Relaxed crystal structures

Hg6GeS8 (P-42m), relaxed in r2SCAN+rVV10:
{"group": "P-42m", "cell": {"a": 5.865, "c": 10.952}, "sites": [["Ge", "1a", 0, 0, 0], ["Hg", "4m", 0, 0.5, 0.2283], ["Hg", "1c", 0, 0, 0.5], ["Hg", "1b", 0.5, 0.5, 0.5], ["S", "4n", 0.239, 0.239, 0.0929], ["S", "4n", 0.2512, 0.2512, 0.6356]]}

GeS2 (P-3m1), relaxed in r2SCAN+rVV10:
{"group": "P-3m1", "cell": {"a": 3.41, "c": 5.903}, "sites": [["Ge", "1a", 0, 0, 0], ["S", "2d", "1/3", "2/3", 0.234]]}

Ge2S3 (Pnma), relaxed in r2SCAN+rVV10:
{"group": "Pnma", "cell": {"a": 8.741, "b": 3.472, "c": 13.639}, "sites": [["Ge", "4c", 0.1523, 0.25, 0.0518], ["Ge", "4c", 0.4454, 0.75, 0.1631], ["S", "4c", 0.975, 0.75, 0.1038], ["S", "4c", 0.3241, 0.75, 0.9989], ["S", "4c", 0.2664, 0.25, 0.2091]]}

Hg18GeS20 (P-42m), relaxed in r2SCAN+rVV10:
{"group": "P-42m", "cell": {"a": 5.885, "c": 28.611}, "sites": [["Ge", "1a", 0, 0, 0], ["Hg", "4m", 0, 0.5, 0.0872], ["Hg", "2g", 0, 0, 0.1843], ["Hg", "2h", 0.5, 0.5, 0.1962], ["Hg", "4m", 0, 0.5, 0.2934], ["Hg", "2g", 0, 0, 0.3954], ["Hg", "2h", 0.5, 0.5, 0.3979], ["Hg", "2f", 0.5, 0, 0.5], ["S", "4n", 0.2379, 0.2379, 0.0356], ["S", "4n", 0.2597, 0.2597, 0.8611], ["S", "4n", 0.2414, 0.2414, 0.2417], ["S", "4n", 0.2522, 0.2522, 0.6549], ["S", "4n", 0.2483, 0.2483, 0.4483]]}

GeS2 (Pm), relaxed in r2SCAN+rVV10:
{"group": "Pm", "cell": {"a": 17.433, "b": 3.459, "c": 23.234, "beta": 87.26}, "sites": [["Ge", "1a", 0, 0, 0], ["Ge", "1b", 0.166, 0.5, 0.0077], ["Ge", "1a", 0.3324, 0, 0.0143], ["Ge", "1b", 0.4998, 0.5, 0.0119], ["Ge", "1a", 0.6666, 0, 0.0048], ["Ge", "1b", 0.8336, 0.5, -0.0024], ["Ge", "1a", 0.0375, 0, 0.2672], ["Ge", "1a", 0.2376, 0, 0.2692], ["Ge", "1a", 0.4375, 0, 0.2676], ["Ge", "1a", 0.6372, 0, 0.2682], ["Ge", "1a", 0.8376, 0, 0.2669], ["Ge", "1b", 0.1225, 0.5, 0.5058], ["Ge", "1b", 0.3224, 0.5, 0.506], ["Ge", "1b", 0.5223, 0.5, 0.5059], ["Ge", "1b", 0.7222, 0.5, 0.5056], ["Ge", "1b", 0.9224, 0.5, 0.5057], ["Ge", "1a", 0.0069, 0, 0.7413], ["Ge", "1a", 0.207, 0, 0.7438], ["Ge", "1a", 0.4073, 0, 0.743], ["Ge", "1a", 0.6074, 0, 0.7438], ["Ge", "1a", 0.8078, 0, 0.7413], ["S", "1a", 0.1023, 0, 0.0644], ["S", "1b", 0.2696, 0.5, 0.072], ["S", "1a", 0.4412, 0, 0.0725], ["S", "1b", 0.6105, 0.5, 0.067], ["S", "1a", 0.7771, 0, 0.0591], ["S", "1b", 0.939, 0.5, 0.0584], ["S", "1a", 0.894, 0, 0.9381], ["S", "1b", 0.0636, 0.5, 0.9432], ["S", "1a", 0.229, 0, 0.9506], ["S", "1b", 0.3916, 0.5, 0.9547], ["S", "1a", 0.556, 0, 0.95], ["S", "1b", 0.7226, 0.5, 0.9429], ["S", "1a", 0.1426, 0, 0.2079], ["S", "1a", 0.3406, 0, 0.2078], ["S", "1a", 0.5414, 0, 0.2072], ["S", "1a", 0.7405, 0, 0.2072], ["S", "1a", 0.9416, 0, 0.2062], ["S", "1b", 0.0333, 0.5, 0.328], ["S", "1b", 0.2337, 0.5, 0.3301], ["S", "1b", 0.4338, 0.5, 0.3285], ["S", "1b", 0.6335, 0.5, 0.329], ["S", "1b", 0.8339, 0.5, 0.3278], ["S", "1a", 0.1263, 0, 0.4449], ["S", "1a", 0.3264, 0, 0.4452], ["S", "1a", 0.5261, 0, 0.445], ["S", "1a", 0.7262, 0, 0.4447], ["S", "1a", 0.9263, 0, 0.4449], ["S", "1b", 0.0186, 0.5, 0.5663], ["S", "1b", 0.2185, 0.5, 0.5664], ["S", "1b", 0.4185, 0.5, 0.5666], ["S", "1b", 0.6185, 0.5, 0.5663], ["S", "1b", 0.8183, 0.5, 0.5662], ["S", "1a", 0.112, 0, 0.6822], ["S", "1a", 0.3106, 0, 0.683], ["S", "1a", 0.5116, 0, 0.683], ["S", "1a", 0.7102, 0, 0.6821], ["S", "1a", 0.9112, 0, 0.6803], ["S", "1b", 0.0024, 0.5, 0.8021], ["S", "1b", 0.2028, 0.5, 0.8048], ["S", "1b", 0.4034, 0.5, 0.8038], ["S", "1b", 0.6038, 0.5, 0.8048], ["S", "1b", 0.8044, 0.5, 0.802]]}

GeS2 (P21/m), relaxed in r2SCAN+rVV10:
{"group": "P2_1/m", "cell": {"a": 17.415, "b": 3.464, "c": 28.675, "beta": 87.84}, "sites": [["Ge", "2e", 0.0833, 0.25, 0.996], ["Ge", "2e", 0.417, 0.25, 0.9957], ["Ge", "2e", 0.7494, 0.25, 0.0088], ["Ge", "2e", 0.0678, 0.25, 0.2113], ["Ge", "2e", 0.2681, 0.25, 0.2106], ["Ge", "2e", 0.4679, 0.25, 0.211], ["Ge", "2e", 0.6679, 0.25, 0.2132], ["Ge", "2e", 0.868, 0.25, 0.2114], ["Ge", "2e", 0.1559, 0.75, 0.4039], ["Ge", "2e", 0.356, 0.75, 0.4039], ["Ge", "2e", 0.5559, 0.75, 0.4042], ["Ge", "2e", 0.756, 0.75, 0.4042], ["Ge", "2e", 0.9559, 0.75, 0.404], ["S", "2e", 0.194, 0.25, 0.0404], ["S", "2e", 0.5186, 0.25, 0.0494], ["S", "2e", 0.861, 0.25, 0.054], ["S", "2e", 0.9706, 0.25, 0.953], ["S", "2e", 0.312, 0.25, 0.944], ["S", "2e", 0.6449, 0.25, 0.958], ["S", "2e", 0.1704, 0.25, 0.162], ["S", "2e", 0.3714, 0.25, 0.1615], ["S", "2e", 0.5724, 0.25, 0.1632], ["S", "2e", 0.7698, 0.25, 0.1633], ["S", "2e", 0.9707, 0.25, 0.1622], ["S", "2e", 0.0649, 0.75, 0.2606], ["S", "2e", 0.2651, 0.75, 0.2598], ["S", "2e", 0.4644, 0.75, 0.2603], ["S", "2e", 0.6647, 0.75, 0.2624], ["S", "2e", 0.8652, 0.75, 0.2607], ["S", "2e", 0.159, 0.25, 0.3546], ["S", "2e", 0.359, 0.25, 0.3547], ["S", "2e", 0.559, 0.25, 0.3549], ["S", "2e", 0.759, 0.25, 0.355], ["S", "2e", 0.9589, 0.25, 0.3548], ["S", "2e", 0.053, 0.75, 0.453], ["S", "2e", 0.2529, 0.75, 0.453], ["S", "2e", 0.4528, 0.75, 0.4531], ["S", "2e", 0.6529, 0.75, 0.4533], ["S", "2e", 0.853, 0.75, 0.4532]]}
